Relaxed point defects in Cd7ZnTe8 (F-43m)

Each is one defect in a periodic cell, named by the atoms that it adds and removes. Nearby atoms may have rearranged, and its site needn't be the most stable one. Unless it was free, the lattice is the bulk crystal's, which may come from another functional.

One interstitial Co atom (Cd28CoTe32Zn4, net moment 2.5 μB), relaxed in r2SCAN+rVV10 with the lattice free:
65
Lattice="-0.01 0.0266 12.9338 -0.01 -12.9338 -0.0266 12.9343 -12.9504 -12.9704" pbc="T T T"
Zn 12.922 -19.442 -12.942
Te 11.392 -17.88 -11.407
Cd 12.906 -22.629 -9.814
Cd 9.728 -19.424 -9.725
Cd 12.927 -16.198 -9.728
Cd 9.718 -12.984 -9.739
Te 11.346 -21.042 -8.096
Te 8.042 -17.845 -8.082
Te 8.123 -11.345 -8.104
Te 11.392 -14.52 -8.047
Zn 6.625 -19.418 -6.509
Cd 9.728 -16.202 -6.503
Zn 12.922 -12.985 -6.485
Cd 6.511 -12.949 -6.472
Cd 9.732 -9.742 -6.449
Te 11.409 -24.351 -4.954
Te 11.346 -17.831 -4.884
Te 8.122 -14.58 -4.866
Te 4.949 -4.957 -4.884
Te 4.966 -11.302 -4.786
Cd 4.902 -8.17 -4.796
Te 8.038 -8.126 -4.84
Cd 9.722 -19.451 -3.251
Cd 12.906 -16.113 -3.298
Cd 3.27 -12.957 -3.251
Co 6.481 -9.673 -3.293
Cd 6.473 -16.168 -3.243
Cd 9.641 -12.852 -3.237
Cd 3.193 -6.391 -3.009
Te 11.284 -14.514 -1.655
Te 7.878 -11.262 -1.705
Te 4.967 -8.181 -1.664
Te 11.409 -20.973 -1.576
Te 8.113 -17.797 -1.648
Te 4.938 -14.495 -1.564
Te 1.646 -11.338 -1.628
Te 1.477 -4.848 -1.489
Zn 6.49 -12.885 -0.082
Cd 9.641 -9.729 -0.115
Cd 6.501 -19.428 -0.043
Cd 3.259 -16.162 -0.02
Cd 9.708 -16.161 -0.009
Cd 0.004 -12.944 -0.022
Cd 3.27 -9.716 -0.009
Te 8.016 -14.452 1.486
Te 4.938 -11.402 1.528
Te 11.284 -11.311 1.547
Te 1.585 -8.024 1.526
Te 8.112 -21.034 1.587
Te 4.879 -4.883 1.605
Te 1.627 -1.632 1.626
Cd 6.472 -16.131 3.164
Cd 3.259 -12.946 3.196
Cd 6.473 -9.723 3.201
Cd 3.256 -6.503 3.234
Te 1.467 -11.45 4.816
Te 1.655 -4.854 4.848
Te 4.869 -14.545 4.85
Te 4.939 -8.056 4.925
Cd 3.183 -9.931 6.359
Cd 3.246 -16.173 6.471
Cd 0.062 -6.48 6.474
Te 1.575 -14.466 7.992
Te 1.703 -8.105 8.099
Cd -0.008 -9.701 9.695
